Relaxed structures from a DFT study of an O vacancy near the interface of SiO2 on 4H-SiC(1-100)

They can include metastable forms and reference structures, such as a clean host or a free molecule. Learned potentials proposed many of the starting structures, and made any amorphous part.

A periodic cell (C80H4O68Si112, charge +2), relaxed in r2SCAN:
264
Lattice="12.3112 0 0 0 10.0772 0 -0.1149 0.7693 25.09" pbc="T T T"
C 7.762 7.095 0.147
C 4.578 7.199 0.135
Si 7.628 5.184 0.192
Si 4.525 5.279 0.169
C 1.448 7.204 0.179
H 3.023 10.067 0.166
Si 10.741 5.16 0.348
Si 1.473 5.301 0.289
C 10.735 7.057 0.345
C 6.074 4.593 1.038
Si 6.151 7.791 1.029
Si 6.085 2.701 1.124
Si 3.014 2.794 1.138
C 9.15 4.561 1.123
Si 3.038 7.781 1.118
C 6.151 9.668 1.139
Si 9.174 2.714 1.223
Si 12.281 2.68 1.172
C 12.298 4.562 1.159
C 3.023 4.694 1.168
Si 9.204 7.784 1.17
Si 12.258 7.784 1.182
C 3.026 9.648 1.182
C 9.181 9.675 1.165
C 12.218 9.663 1.186
Si 1.488 0.215 2.048
Si 4.58 0.218 2.02
C 1.513 2.105 2.032
C 4.543 2.117 1.998
Si 7.65 0.206 2.084
Si 10.707 0.209 2.104
C 7.621 2.101 2.054
C 10.73 2.103 2.07
C 6.145 7.13 2.825
Si 6.106 5.23 2.872
Si 9.177 5.229 2.917
Si 12.28 5.22 2.949
Si 3.037 5.264 2.944
C 9.202 7.127 2.918
C 12.281 7.122 2.928
C 3.038 7.154 2.896
Si 1.504 2.721 3.826
Si 4.566 2.724 3.801
Si 7.643 2.719 3.827
Si 10.733 2.72 3.842
C 1.506 4.612 3.835
C 4.579 4.615 3.794
C 7.64 4.608 3.793
C 10.725 4.609 3.809
Si 10.738 7.749 3.831
Si 1.506 7.764 3.825
Si 4.596 7.767 3.771
Si 7.658 7.751 3.8
C 7.66 9.638 3.834
C 10.727 9.637 3.849
C 1.492 9.65 3.817
C 4.587 9.654 3.794
Si 3.042 0.198 4.702
Si 6.117 0.199 4.708
Si 9.193 0.196 4.736
Si 12.272 0.199 4.727
C 3.038 2.094 4.698
C 6.106 2.093 4.688
C 9.191 2.093 4.714
C 12.273 2.096 4.711
Si 1.502 5.238 5.619
Si 4.585 5.238 5.582
Si 7.655 5.237 5.586
Si 10.733 5.237 5.6
C 1.508 7.133 5.601
C 4.594 7.135 5.558
C 7.664 7.129 5.576
C 10.741 7.128 5.6
Si 3.039 2.715 6.478
Si 6.12 2.714 6.465
Si 9.202 2.715 6.498
Si 12.271 2.717 6.492
C 3.05 4.606 6.493
C 6.117 4.602 6.462
C 9.2 4.605 6.481
C 12.265 4.606 6.497
Si 3.057 7.752 6.482
Si 6.131 7.755 6.47
Si 9.202 7.753 6.491
Si 12.276 7.753 6.503
C 3.044 9.64 6.477
C 6.127 9.642 6.477
C 9.206 9.641 6.503
C 12.275 9.64 6.497
C 4.585 2.086 7.332
C 1.493 2.088 7.362
C 7.659 2.088 7.359
C 10.744 2.096 7.4
Si 1.503 10.27 7.379
Si 4.587 10.268 7.36
Si 7.666 10.271 7.378
Si 10.746 10.274 7.401
Si 6.122 5.231 8.238
C 6.145 7.123 8.243
Si 3.055 5.229 8.287
Si 9.207 5.234 8.268
Si 12.262 5.232 8.287
C -0.039 7.125 8.288
C 3.064 7.124 8.27
C 9.209 7.128 8.269
Si 1.487 2.702 9.136
Si 4.593 2.709 9.09
Si 7.662 2.712 9.132
C 7.655 4.6 9.105
Si 4.626 7.737 9.149
C 4.598 9.621 9.128
Si 10.75 2.717 9.194
C 1.491 4.592 9.155
C 4.609 4.599 9.174
C 10.728 4.609 9.215
Si 1.514 7.747 9.157
Si 7.674 7.753 9.161
Si 10.73 7.753 9.189
C 1.502 9.633 9.158
C 7.678 9.638 9.152
C 10.755 9.641 9.181
C 3.052 2.05 9.923
C 6.109 2.074 9.973
C 9.196 2.082 10.032
Si 3.062 10.23 10.013
Si 6.13 10.266 10.007
C -0.015 2.099 10.118
Si -0.021 10.272 10.089
Si 9.216 10.275 10.054
Si 1.49 5.234 10.925
Si 7.652 5.236 10.856
C 1.522 7.125 10.939
C 4.674 7.116 10.942
Si 4.654 5.223 10.99
Si 10.723 5.258 11.024
C 7.684 7.134 10.956
C 10.715 7.151 11.002
Si 3.04 2.699 11.621
Si 6.071 2.679 11.726
Si 9.215 2.685 11.806
C 3.041 4.586 11.757
C 9.13 4.561 11.784
Si 3.115 7.696 11.781
Si -0.025 7.757 11.82
C 3.079 9.568 11.8
C 6.144 9.675 11.782
C 9.222 9.691 11.849
Si -0.012 2.75 11.938
C -0.04 4.644 11.936
C 6.212 4.554 11.877
Si 6.182 7.802 11.859
Si 9.182 7.814 11.89
C -0.011 9.622 11.891
C 4.52 2.088 12.605
C 7.608 2.119 12.645
C 1.617 2.049 12.663
C 10.739 2.077 12.734
Si 1.577 10.225 12.688
Si 4.594 10.275 12.662
Si 7.654 10.334 12.686
Si 10.767 10.28 12.789
O 8.712 4.95 13.159
O 3.288 6.922 13.239
O 12.234 7.092 13.327
Si 7.172 4.449 13.533
Si 3 5.329 13.461
O 6.405 7.508 13.508
O 8.992 7.569 13.54
Si 0.093 5.493 13.618
H 10.667 2.472 13.757
O 7.321 2.838 13.904
O 2.127 2.517 13.971
Si 3.771 2.768 14.136
H 4.625 9.816 14.068
O 1.573 5.247 14.213
O 1.749 9.733 14.233
O 7.625 9.74 14.218
O 4.011 4.397 14.354
Si 7.685 8.115 14.361
O 10.827 9.759 14.357
O 11.408 5.04 14.821
O 6.705 5.115 14.907
O 4.213 2.054 15.503
Si 1.822 8.979 15.645
O 2.884 7.744 15.714
O 0.312 8.456 15.948
Si 11.286 9.372 15.852
O 7.736 7.89 16
Si 11.375 4.663 16.383
Si 6.154 5.119 16.413
O 5.138 6.382 16.516
O 11.021 3.091 16.569
O 11.669 0.617 16.681
O 10.1 8.672 16.701
Si 4.035 7.495 16.824
O 2.322 10.057 16.777
Si 4.233 2.796 16.931
O 5.526 3.743 16.996
O 2.982 3.8 17.134
O 10.17 5.46 17.105
O 0.491 4.915 17.153
O 4.681 8.984 17.166
O 7.454 5.238 17.341
Si 8.665 8.293 17.281
Si 11.735 1.971 17.482
Si 3.616 10.109 17.748
O 0.927 2.428 17.86
Si 1.564 3.921 17.866
O 4.237 1.521 17.962
Si 8.855 5.498 18.032
O 3.232 7.066 18.189
O 8.128 9.643 18.201
O 8.747 7.11 18.404
O 11.003 1.829 18.932
O 8.994 4.315 19.178
O 3.213 9.53 19.231
O 1.861 4.383 19.395
Si 3.426 7.945 19.524
Si 7.653 10.308 19.554
O 7.87 1.781 19.861
O 4.941 7.69 20.012
O 11.957 8.045 20.135
Si 8.657 3.267 20.373
Si 11.344 2.031 20.498
O 2.327 7.446 20.605
O 6.933 9.335 20.575
O 0.222 3.026 20.915
Si 1.274 4.254 20.885
Si 0.798 7.215 20.956
O 9.958 2.633 21.092
Si 6.072 7.959 21.105
O 11.723 10.623 21.065
O 0.478 5.672 21.182
O 6.988 6.648 21.251
Si 11.465 9.08 21.309
O 7.873 4.157 21.477
O 9.94 8.844 21.77
O 2.466 4.042 21.97
Si 7.854 5.631 22.196
O 9.293 6.411 22.314
O 0.439 8.288 22.296
O 5.366 8.237 22.499
Si 9.425 7.882 23.016
O 2.874 8.963 23.069
Si 2.758 4.493 23.505
Si 4.422 8.913 23.613
O 4.111 5.4 23.744
O 7.343 5.461 23.715
Si 1.371 8.898 23.66
O 0.735 10.392 23.669
O 4.975 10.457 23.682
O 7.631 0.909 23.835
O 8.032 8.246 23.803
O 10.473 0.881 23.863
O 1.486 5.47 23.853
H 10.688 5.516 24.025
O 10.691 8.141 24.001
Si 6.149 1.119 24.539
Si 11.941 1.096 24.591
Si 9.046 1.228 24.598
O 2.828 3.258 24.58
O 5.93 2.727 24.726
O 12.18 2.705 24.762
O 9.07 2.848 24.8

A periodic cell (C80H4O68Si112, charge +2), relaxed in r2SCAN:
264
Lattice="12.3112 0 0 0 10.0772 0 -0.1149 0.7693 25.09" pbc="T T T"
C 4.612 7.195 0.143
Si 7.608 5.141 0.169
Si 4.519 5.28 0.154
C 7.779 7.051 0.174
C 1.477 7.189 0.21
H 3.034 10.04 0.16
Si 10.732 5.121 0.32
Si 1.472 5.3 0.292
C 10.724 7.02 0.322
C 6.065 4.58 1.05
Si 6.087 2.693 1.127
Si 12.289 2.656 1.141
Si 3.02 2.793 1.099
C 9.145 4.542 1.124
Si 3.046 7.775 1.118
Si 6.144 7.79 1.077
C 6.169 9.662 1.15
Si 9.176 2.694 1.218
C 12.292 4.548 1.16
C 3.028 4.687 1.174
Si 9.204 7.794 1.221
Si 12.282 7.784 1.172
C 3.04 9.641 1.184
C 9.192 9.664 1.167
C 12.229 9.652 1.175
Si 1.495 0.208 2.031
Si 4.585 0.215 2.016
C 1.524 2.1 2.019
C 4.544 2.11 1.996
Si 7.657 0.203 2.087
Si 10.724 0.201 2.09
C 7.627 2.093 2.064
C 10.74 2.092 2.064
Si 6.104 5.223 2.868
Si 9.176 5.217 2.907
Si 12.275 5.211 2.934
Si 3.04 5.261 2.935
C 6.148 7.125 2.855
C 9.205 7.117 2.938
C 12.276 7.112 2.925
C 3.05 7.15 2.907
Si 1.509 2.719 3.806
Si 4.566 2.72 3.79
Si 7.648 2.716 3.825
Si 10.738 2.714 3.828
C 1.506 4.609 3.832
C 4.581 4.612 3.801
C 7.641 4.606 3.797
C 10.724 4.603 3.811
Si 10.749 7.75 3.841
Si 1.51 7.762 3.819
Si 4.593 7.767 3.786
Si 7.656 7.752 3.822
C 1.498 9.648 3.811
C 7.669 9.635 3.842
C 10.735 9.634 3.846
C 4.595 9.653 3.798
Si 3.044 0.198 4.697
Si 6.12 0.202 4.709
Si 9.202 0.197 4.736
Si 12.278 0.199 4.722
C 3.041 2.094 4.695
C 6.108 2.094 4.689
C 9.198 2.092 4.714
C 12.28 2.095 4.705
Si 1.502 5.239 5.609
Si 4.586 5.24 5.579
Si 7.657 5.238 5.584
Si 10.734 5.238 5.593
C 1.509 7.134 5.6
C 4.598 7.136 5.569
C 7.669 7.13 5.589
C 10.745 7.128 5.607
Si 3.04 2.719 6.468
Si 6.122 2.718 6.46
Si 9.207 2.719 6.491
Si 12.275 2.72 6.481
C 3.051 4.609 6.491
C 6.119 4.606 6.465
C 9.203 4.608 6.482
C 12.267 4.609 6.495
Si 3.057 7.756 6.484
Si 6.131 7.76 6.478
Si 9.207 7.758 6.497
Si 12.28 7.756 6.505
C -0.031 9.643 6.495
C 3.048 9.644 6.476
C 6.133 9.646 6.48
C 9.213 9.645 6.504
C 4.587 2.092 7.331
C 1.496 2.093 7.358
C 7.663 2.094 7.357
C 10.75 2.1 7.397
Si 1.506 10.276 7.378
Si 4.588 10.274 7.359
Si 7.671 10.278 7.379
Si 10.75 10.279 7.402
Si 6.124 5.241 8.237
C 6.149 7.132 8.247
Si 3.055 5.238 8.28
Si 9.209 5.244 8.264
Si 12.264 5.241 8.28
C -0.035 7.132 8.287
C 3.066 7.132 8.27
C 9.213 7.135 8.271
Si 1.489 2.713 9.128
Si 4.594 2.721 9.085
Si 7.666 2.723 9.126
C 7.659 4.609 9.107
C 4.604 9.631 9.126
Si 10.756 2.727 9.185
C 1.492 4.601 9.151
C 4.612 4.609 9.171
C 10.729 4.616 9.213
Si 4.626 7.748 9.152
Si 1.516 7.757 9.159
Si 7.679 7.763 9.163
Si 10.733 7.761 9.191
C 1.506 9.643 9.156
C 7.686 9.649 9.153
C 10.761 9.649 9.181
C 3.055 2.062 9.921
C 6.114 2.085 9.97
C 9.2 2.091 10.029
Si 3.064 10.242 10.015
Si 6.134 10.277 10.01
C -0.011 2.108 10.114
Si -0.018 10.281 10.095
Si 9.224 10.284 10.063
Si 1.489 5.25 10.92
Si 7.652 5.256 10.853
C 1.523 7.14 10.935
C 4.676 7.132 10.94
C 7.688 7.149 10.949
Si 4.65 5.239 10.989
Si 10.728 5.271 11.019
C 10.717 7.16 10.997
Si 3.043 2.723 11.619
Si 6.064 2.697 11.718
Si 9.228 2.697 11.795
C 3.039 4.606 11.752
C 9.121 4.571 11.794
Si 3.113 7.713 11.784
Si -0.024 7.772 11.822
C 3.086 9.586 11.791
C 6.149 9.693 11.78
Si -0.011 2.769 11.927
C 6.215 4.565 11.871
C -0.039 4.658 11.928
Si 6.186 7.815 11.86
Si 9.185 7.827 11.895
C -0.008 9.635 11.89
C 9.234 9.705 11.855
C 4.52 2.106 12.601
C 1.625 2.061 12.666
C 7.608 2.128 12.661
C 10.741 2.091 12.732
Si 1.579 10.231 12.699
Si 4.597 10.291 12.669
Si 7.663 10.332 12.705
Si 10.78 10.295 12.821
O 8.712 4.953 13.157
O 3.283 6.943 13.235
O 12.237 7.11 13.319
Si 7.16 4.48 13.541
Si 2.993 5.353 13.467
O 6.409 7.505 13.487
O 8.992 7.567 13.525
Si 0.08 5.512 13.622
H 10.678 2.492 13.754
O 7.343 2.852 13.883
O 2.126 2.53 13.957
Si 3.773 2.791 14.147
H 4.63 9.833 14.071
O 1.563 5.255 14.199
O 1.776 9.737 14.22
O 7.63 9.724 14.216
O 4.012 4.418 14.33
Si 7.684 8.094 14.377
O 10.87 9.834 14.389
O 11.363 5.064 14.774
O 6.663 5.13 14.891
O 4.226 2.083 15.495
O 2.885 7.773 15.729
Si 1.842 9.017 15.665
O 0.329 8.511 15.944
Si 11.262 9.361 15.902
O 7.707 7.826 15.974
Si 11.335 4.61 16.329
O 11.073 3.009 16.363
Si 6.121 5.17 16.419
O 5.11 6.429 16.491
O 10.086 8.498 16.559
O 2.343 10.125 16.745
O 11.505 0.535 16.884
Si 4.208 2.839 16.935
Si 4.031 7.551 16.869
O 5.488 3.794 16.972
O 2.942 3.833 17.076
O 0.442 4.886 17.091
O 10.107 5.323 17.071
O 4.676 9.041 17.158
O 7.424 5.278 17.309
Si 8.653 8.269 17.263
Si 11.696 1.997 17.465
O 0.925 2.398 17.759
Si 1.523 3.909 17.825
Si 3.623 10.166 17.757
O 4.207 1.587 17.962
Si 8.822 5.459 18.039
O 8.143 9.603 18.066
O 3.245 7.128 18.226
O 8.786 7.072 18.378
O 10.963 2.18 18.895
O 8.877 4.307 19.183
O 3.169 9.62 19.213
O 1.794 4.384 19.344
Si 3.262 8.036 19.573
Si 8.25 10.083 19.648
O 8.043 1.682 19.888
O 4.721 7.778 20.229
O 11.501 8.141 20.336
Si 8.598 3.203 20.366
O 1.94 7.66 20.404
O 7.057 9.205 20.443
Si 11.273 2.177 20.493
Si 10.431 9.393 20.617
Si 1.179 4.357 20.836
O 11.384 10.693 20.922
O 0.246 3.034 20.957
O 0.322 5.737 21.041
Si 0.475 7.364 21.021
Si 6.083 8.027 21.058
O 9.976 2.878 21.153
O 6.861 6.601 21.229
O 7.766 4.116 21.465
O 2.414 4.178 21.913
O 9.572 9.013 21.954
Si 7.753 5.596 22.141
O 9.185 6.415 22.329
O 0.54 7.917 22.544
O 5.542 8.345 22.554
Si 9.317 7.877 23.018
O 2.931 8.922 23.083
Si 2.727 4.52 23.456
Si 1.386 8.787 23.589
Si 4.471 8.926 23.586
O 4.08 5.43 23.738
O 7.288 5.449 23.707
O 0.77 10.311 23.665
O 4.937 10.498 23.737
O 7.635 0.895 23.848
O 10.489 0.872 23.876
O 1.443 5.432 23.889
O 7.983 8.247 23.934
H 10.674 5.48 23.998
O 10.568 8.144 24.05
Si 11.983 1.048 24.536
Si 6.156 1.121 24.533
O 2.846 3.276 24.546
Si 9.063 1.214 24.573
O 5.952 2.73 24.74
O -0.1 2.667 24.752
O 9.069 2.832 24.805

A periodic cell (C80H4O68Si112, charge +1, net moment 1 μB), relaxed in r2SCAN:
264
Lattice="12.3112 0 0 0 10.0772 0 -0.1149 0.7693 25.09" pbc="T T T"
C 4.583 7.195 0.129
Si 7.628 5.182 0.182
Si 4.527 5.278 0.164
C 7.768 7.093 0.154
C 1.449 7.201 0.176
H 3.026 10.062 0.167
Si 1.474 5.299 0.29
Si 10.743 5.153 0.356
C 10.74 7.048 0.362
C 6.075 4.59 1.04
Si 6.154 7.787 1.023
Si 6.087 2.699 1.123
Si 3.015 2.793 1.134
C 9.149 4.556 1.126
Si 3.042 7.777 1.108
C 6.152 9.665 1.141
Si 9.175 2.71 1.223
Si 12.283 2.675 1.174
C 12.302 4.557 1.167
C 3.025 4.691 1.169
Si 9.206 7.778 1.176
Si 12.263 7.779 1.185
C 3.028 9.644 1.183
C 9.184 9.67 1.169
C 12.22 9.658 1.19
Si 1.49 0.21 2.046
Si 4.582 0.214 2.018
C 1.516 2.101 2.034
C 4.543 2.115 1.999
Si 7.651 0.201 2.082
Si 10.709 0.204 2.103
C 7.622 2.097 2.056
C 10.732 2.099 2.074
C 6.147 7.128 2.825
Si 6.108 5.228 2.869
Si 9.177 5.225 2.916
Si 3.039 5.262 2.941
C 9.204 7.123 2.926
C 12.285 7.118 2.934
C 3.04 7.151 2.893
Si 12.283 5.216 2.95
Si 1.507 2.718 3.825
Si 4.567 2.721 3.799
Si 7.644 2.716 3.826
Si 10.734 2.717 3.841
C 1.509 4.608 3.838
C 4.581 4.613 3.796
C 7.641 4.605 3.795
C 10.726 4.605 3.812
Si 7.659 7.747 3.801
Si 10.741 7.745 3.833
Si 1.51 7.761 3.824
Si 4.598 7.764 3.768
C 1.495 9.647 3.819
C 7.661 9.635 3.836
C 4.589 9.651 3.795
C 10.729 9.633 3.851
Si 3.044 0.194 4.701
Si 6.118 0.196 4.707
Si 9.195 0.192 4.736
Si 12.274 0.195 4.727
C 3.04 2.091 4.699
C 6.107 2.09 4.689
C 9.192 2.09 4.715
C 12.275 2.093 4.712
Si 1.504 5.235 5.619
Si 4.586 5.235 5.581
Si 7.656 5.234 5.586
Si 10.734 5.234 5.6
C 1.51 7.13 5.603
C 4.595 7.132 5.558
C 7.665 7.127 5.578
C 10.743 7.125 5.603
Si 3.04 2.712 6.478
Si 6.12 2.711 6.464
Si 9.203 2.713 6.497
Si 12.272 2.714 6.492
C 3.051 4.603 6.494
C 6.117 4.599 6.463
C 9.201 4.602 6.481
C 12.267 4.604 6.498
Si 3.058 7.749 6.483
Si 12.278 7.75 6.504
Si 6.131 7.752 6.47
Si 9.203 7.75 6.491
C 3.045 9.638 6.478
C 6.127 9.639 6.477
C 9.207 9.639 6.503
C 12.277 9.637 6.498
C 4.586 2.084 7.332
C 1.494 2.085 7.362
C 7.659 2.086 7.358
C 10.745 2.094 7.399
Si 1.504 10.268 7.38
Si 4.587 10.265 7.36
Si 7.667 10.268 7.377
Si 10.747 10.271 7.401
Si 6.122 5.228 8.239
C 6.145 7.121 8.242
Si 3.056 5.227 8.287
Si 9.207 5.232 8.269
Si 12.262 5.23 8.287
C -0.038 7.123 8.288
C 3.064 7.122 8.27
C 9.209 7.126 8.269
Si 1.487 2.7 9.137
Si 4.594 2.707 9.091
Si 7.662 2.71 9.133
C 7.655 4.598 9.105
C 4.598 9.619 9.127
Si 10.751 2.715 9.195
C 1.491 4.59 9.154
C 4.61 4.597 9.173
C 10.728 4.607 9.214
Si 1.515 7.745 9.158
Si 4.626 7.735 9.15
Si 7.675 7.75 9.161
Si 10.73 7.751 9.19
C 1.503 9.631 9.158
C 7.679 9.636 9.15
C 10.756 9.639 9.18
C 3.053 2.049 9.923
C 6.11 2.072 9.971
C 9.196 2.08 10.03
Si 3.062 10.228 10.016
Si 6.13 10.264 10.008
C -0.015 2.097 10.117
Si -0.021 10.27 10.091
Si 9.216 10.273 10.055
Si 1.489 5.233 10.926
Si 7.651 5.235 10.857
C 1.522 7.124 10.938
C 4.674 7.115 10.941
Si 4.654 5.221 10.992
Si 10.723 5.256 11.026
C 7.684 7.133 10.952
C 10.715 7.15 11.001
Si 3.041 2.698 11.624
Si 6.071 2.678 11.727
Si 9.214 2.683 11.805
C 3.04 4.585 11.755
C 9.128 4.559 11.783
Si 3.115 7.695 11.782
Si -0.026 7.757 11.821
C 3.079 9.567 11.801
C 6.143 9.673 11.778
C 9.222 9.69 11.845
Si -0.012 2.749 11.939
C -0.04 4.643 11.935
C 6.212 4.552 11.876
Si 6.183 7.8 11.861
Si 9.18 7.814 11.893
C -0.011 9.621 11.89
C 4.52 2.087 12.604
C 7.608 2.116 12.642
C 1.617 2.047 12.663
C 10.738 2.077 12.731
Si 1.576 10.22 12.698
Si 4.595 10.274 12.664
Si 7.654 10.329 12.687
Si 10.766 10.279 12.793
O 8.71 4.946 13.157
O 3.289 6.922 13.236
O 12.236 7.09 13.323
Si 7.17 4.448 13.54
Si 2.999 5.33 13.462
O 6.405 7.505 13.501
O 8.987 7.567 13.533
Si 0.089 5.492 13.623
H 10.667 2.47 13.755
O 7.32 2.834 13.898
O 2.128 2.519 13.967
Si 3.773 2.768 14.14
H 4.627 9.814 14.068
O 1.572 5.245 14.208
O 1.747 9.725 14.236
O 7.624 9.734 14.21
O 4.014 4.397 14.342
Si 7.682 8.108 14.376
O 10.825 9.764 14.353
O 11.402 5.039 14.813
O 6.699 5.111 14.907
O 4.212 2.06 15.504
O 2.853 7.731 15.723
Si 1.8 8.975 15.66
O 0.286 8.456 15.942
Si 11.253 9.368 15.865
O 7.719 7.873 15.992
Si 11.353 4.665 16.383
Si 6.149 5.132 16.421
O 11.019 3.087 16.543
O 5.122 6.388 16.487
O 11.65 0.615 16.685
O 10.059 8.665 16.673
Si 4.023 7.5 16.825
O 2.3 10.052 16.787
Si 4.221 2.807 16.937
O 5.509 3.757 16.988
O 2.97 3.822 17.111
O 0.473 4.922 17.147
O 10.146 5.458 17.087
O 4.657 8.994 17.139
O 7.443 5.252 17.343
Si 8.61 8.348 17.306
Si 11.727 1.976 17.474
O 0.929 2.429 17.82
Si 3.607 10.113 17.753
Si 1.553 3.925 17.851
O 4.183 1.539 17.961
Si 8.845 5.522 18.045
O 8.032 9.647 18.144
O 3.247 7.064 18.199
O 8.743 7.127 18.397
O 11.016 1.866 18.927
O 8.996 4.367 19.198
O 3.214 9.525 19.232
O 1.845 4.377 19.384
Si 3.457 7.945 19.536
Si 8.041 10.27 19.688
O 7.821 1.873 19.816
O 4.956 7.686 20.033
O 11.973 8.066 20.116
Si 8.605 3.252 20.343
Si 11.309 2.055 20.503
O 2.338 7.449 20.605
O 6.962 9.354 20.566
O 0.213 3.031 20.924
Si 1.258 4.258 20.876
Si 0.806 7.231 20.944
O 9.947 2.683 21.09
Si 6.134 8.033 21.077
O 11.714 10.644 21.07
O 0.48 5.688 21.173
O 7.009 6.682 21.265
Si 11.451 9.099 21.278
O 7.857 4.17 21.477
O 9.969 8.813 21.806
O 2.455 4.048 21.964
Si 7.847 5.634 22.182
O 0.444 8.297 22.286
O 9.301 6.387 22.359
O 5.39 8.252 22.49
Si 9.442 7.862 23.032
O 2.878 8.955 23.072
Si 2.753 4.49 23.496
Si 1.37 8.891 23.643
Si 4.437 8.908 23.589
O 4.105 5.394 23.746
O 7.33 5.466 23.715
O 0.747 10.392 23.679
O 4.959 10.463 23.698
O 7.629 0.905 23.846
O 8.057 8.256 23.829
O 10.476 0.873 23.873
O 1.481 5.463 23.859
H 10.699 5.504 24.037
O 10.708 8.126 24.025
Si 6.145 1.117 24.536
Si 11.945 1.09 24.59
Si 9.046 1.221 24.596
O 2.825 3.257 24.578
O 5.929 2.726 24.73
O 12.182 2.7 24.768
O 9.073 2.841 24.805
